Relaxed structures: SrAgO2

In SrAgO2, every Ag atom was replaced by Cu or Au. Each began in the structure of SrAgO2, and the atoms and the lattice relaxed within its symmetry.

SrAgO2 (P4/mmm), relaxed in LDA+U (GPAW):
{"group": "P4/mmm", "cell": {"a": 4.12, "c": 3.295}, "sites": [["Ag", "1c", 0.5, 0.5, 0], ["O", "2f", 0, 0.5, 0], ["Sr", "1b", 0, 0, 0.5]]}

SrAgO2 (P4/mmm), relaxed in LAK (VASP):
{"group": "P4/mmm", "cell": {"a": 4.264, "c": 3.404}, "sites": [["Ag", "1c", 0.5, 0.5, 0], ["O", "2f", 0, 0.5, 0], ["Sr", "1b", 0, 0, 0.5]]}

SrAgO2 (P4/mmm), relaxed in mBEEF (VASP):
{"group": "P4/mmm", "cell": {"a": 4.211, "c": 3.426}, "sites": [["Ag", "1c", 0.5, 0.5, 0], ["O", "2f", 0, 0.5, 0], ["Sr", "1b", 0, 0, 0.5]]}

SrCuO2 (P4/mmm), relaxed in LDA+U (GPAW):
{"group": "P4/mmm", "cell": {"a": 3.856, "c": 3.375}, "sites": [["Cu", "1c", 0.5, 0.5, 0], ["O", "2f", 0, 0.5, 0], ["Sr", "1b", 0, 0, 0.5]]}

SrCuO2 (P4/mmm), relaxed in LAK (VASP):
{"group": "P4/mmm", "cell": {"a": 3.967, "c": 3.477}, "sites": [["Cu", "1c", 0.5, 0.5, 0], ["O", "2f", 0, 0.5, 0], ["Sr", "1b", 0, 0, 0.5]]}

SrCuO2 (P4/mmm), relaxed in mBEEF (VASP):
{"group": "P4/mmm", "cell": {"a": 3.942, "c": 3.48}, "sites": [["Cu", "1c", 0.5, 0.5, 0], ["O", "2f", 0, 0.5, 0], ["Sr", "1b", 0, 0, 0.5]]}

SrAuO2 (P4/mmm), relaxed in LDA+U (GPAW):
{"group": "P4/mmm", "cell": {"a": 4.191, "c": 3.294}, "sites": [["Au", "1c", 0.5, 0.5, 0], ["O", "2f", 0, 0.5, 0], ["Sr", "1b", 0, 0, 0.5]]}

SrAuO2 (P4/mmm), relaxed in LAK (VASP):
{"group": "P4/mmm", "cell": {"a": 4.285, "c": 3.439}, "sites": [["Au", "1c", 0.5, 0.5, 0], ["O", "2f", 0, 0.5, 0], ["Sr", "1b", 0, 0, 0.5]]}

SrAuO2 (P4/mmm), relaxed in mBEEF (VASP):
{"group": "P4/mmm", "cell": {"a": 4.222, "c": 3.455}, "sites": [["Au", "1c", 0.5, 0.5, 0], ["O", "2f", 0, 0.5, 0], ["Sr", "1b", 0, 0, 0.5]]}

SrCuO2 (P4/mmm), held on the lattice of SrAgO2, relaxed in r2SCAN (VASP):
{"group": "P4/mmm", "cell": {"a": 4.202, "c": 3.367}, "sites": [["Cu", "1c", 0.5, 0.5, 0], ["O", "2f", 0, 0.5, 0], ["Sr", "1b", 0, 0, 0.5]]}

SrCuO2 (P4/mmm), held on the lattice of SrAgO2, relaxed in PBEsol (VASP):
{"group": "P4/mmm", "cell": {"a": 4.169, "c": 3.349}, "sites": [["Cu", "1c", 0.5, 0.5, 0], ["O", "2f", 0, 0.5, 0], ["Sr", "1b", 0, 0, 0.5]]}

SrCuO2 (P4/mmm), held on the lattice of SrAgO2, relaxed in LDA+U (GPAW):
{"group": "P4/mmm", "cell": {"a": 4.12, "c": 3.295}, "sites": [["Cu", "1c", 0.5, 0.5, 0], ["O", "2f", 0, 0.5, 0], ["Sr", "1b", 0, 0, 0.5]]}

SrCuO2 (P4/mmm), held on the lattice of SrAgO2, relaxed in LAK (VASP):
{"group": "P4/mmm", "cell": {"a": 4.264, "c": 3.404}, "sites": [["Cu", "1c", 0.5, 0.5, 0], ["O", "2f", 0, 0.5, 0], ["Sr", "1b", 0, 0, 0.5]]}

SrCuO2 (P4/mmm), held on the lattice of SrAgO2, relaxed in mBEEF (VASP):
{"group": "P4/mmm", "cell": {"a": 4.211, "c": 3.426}, "sites": [["Cu", "1c", 0.5, 0.5, 0], ["O", "2f", 0, 0.5, 0], ["Sr", "1b", 0, 0, 0.5]]}
